Relaxed crystal structures

PaSb (Fm-3m), relaxed in r2SCAN:
{"group": "Fm-3m", "cell": {"a": 6.163}, "sites": [["Pa", "4a", 0, 0, 0], ["Sb", "4b", 0.5, 0.5, 0.5]]}

CaPaRu2 (Fm-3m), relaxed in r2SCAN:
{"group": "Fm-3m", "cell": {"a": 6.753}, "sites": [["Pa", "4a", 0, 0, 0], ["Ca", "4b", 0.5, 0.5, 0.5], ["Ru", "8c", 0.25, 0.25, 0.25]]}

LiPaRh2 (Fm-3m), relaxed in r2SCAN:
{"group": "Fm-3m", "cell": {"a": 6.481}, "sites": [["Pa", "4a", 0, 0, 0], ["Li", "4b", 0.5, 0.5, 0.5], ["Rh", "8c", 0.25, 0.25, 0.25]]}

La2Pa6As7 (Fm-3m), relaxed in r2SCAN:
{"group": "Fm-3m", "cell": {"a": 11.73}, "sites": [["Pa", "24e", 0.2443, 0, 0], ["La", "8c", 0.25, 0.25, 0.25], ["As", "24d", 0, 0.25, 0.25], ["As", "4b", 0.5, 0.5, 0.5]]}

LaPa3As4 (Pm-3m), relaxed in r2SCAN:
{"group": "Pm-3m", "cell": {"a": 5.865}, "sites": [["La", "1a", 0, 0, 0], ["Pa", "3c", 0, 0.5, 0.5], ["As", "1b", 0.5, 0.5, 0.5], ["As", "3d", 0.5, 0, 0]]}

BaPaIr2 (Fm-3m), relaxed in r2SCAN:
{"group": "Fm-3m", "cell": {"a": 7.109}, "sites": [["Pa", "4a", 0, 0, 0], ["Ba", "4b", 0.5, 0.5, 0.5], ["Ir", "8c", 0.25, 0.25, 0.25]]}

KPaIr2 (Fm-3m), relaxed in r2SCAN:
{"group": "Fm-3m", "cell": {"a": 6.873}, "sites": [["Pa", "4a", 0, 0, 0], ["K", "4b", 0.5, 0.5, 0.5], ["Ir", "8c", 0.25, 0.25, 0.25]]}

YPaRu2 (Fm-3m), relaxed in r2SCAN:
{"group": "Fm-3m", "cell": {"a": 6.821}, "sites": [["Pa", "4a", 0, 0, 0], ["Y", "4b", 0.5, 0.5, 0.5], ["Ru", "8c", 0.25, 0.25, 0.25]]}

Ba2Pa6OsIr (Fm-3m), relaxed in r2SCAN:
{"group": "Fm-3m", "cell": {"a": 10.883}, "sites": [["Pa", "24e", 0.2488, 0, 0], ["Ba", "8c", 0.25, 0.25, 0.25], ["Os", "4a", 0, 0, 0], ["Ir", "4b", 0.5, 0.5, 0.5]]}

BaPaOs2 (Fm-3m), relaxed in r2SCAN:
{"group": "Fm-3m", "cell": {"a": 7.07}, "sites": [["Pa", "4a", 0, 0, 0], ["Ba", "4b", 0.5, 0.5, 0.5], ["Os", "8c", 0.25, 0.25, 0.25]]}

NaPaIr2 (Fm-3m), relaxed in r2SCAN:
{"group": "Fm-3m", "cell": {"a": 6.661}, "sites": [["Pa", "4a", 0, 0, 0], ["Na", "4b", 0.5, 0.5, 0.5], ["Ir", "8c", 0.25, 0.25, 0.25]]}
